Relaxed surfaces of NaAlO2 (Pnma)

Miller indices refer to the conventional cell with roughly a = 5.2 Å, b = 2.9 Å, c = 12.0 Å. A slab's termination, or an adsorbate's site, needn't be the most stable one. Unless it was free, the lattice is the bulk crystal's, which may come from another functional.

A (001) slab (4 Al, 4 Na and 8 O atoms), relaxed in r2SCAN+rVV10:
16
Lattice="2.9731 0 0 0 5.2259 0 0 0 24.946" pbc="T T F"
Na 0.743 1.062 7.546
O 0.743 4.029 7.692
Al 2.23 3.661 8.589
O 2.23 1.928 8.919
O 2.23 4.55 10.1
Al 2.23 1.037 10.422
O 0.743 1.401 11.377
Na 0.743 3.776 11.611
Na 2.23 1.45 13.335
O 2.23 3.825 13.569
Al 0.743 4.189 14.524
O 0.743 0.676 14.846
O 0.743 3.297 16.027
Al 0.743 1.565 16.357
O 2.23 1.197 17.254
Na 2.23 4.164 17.4
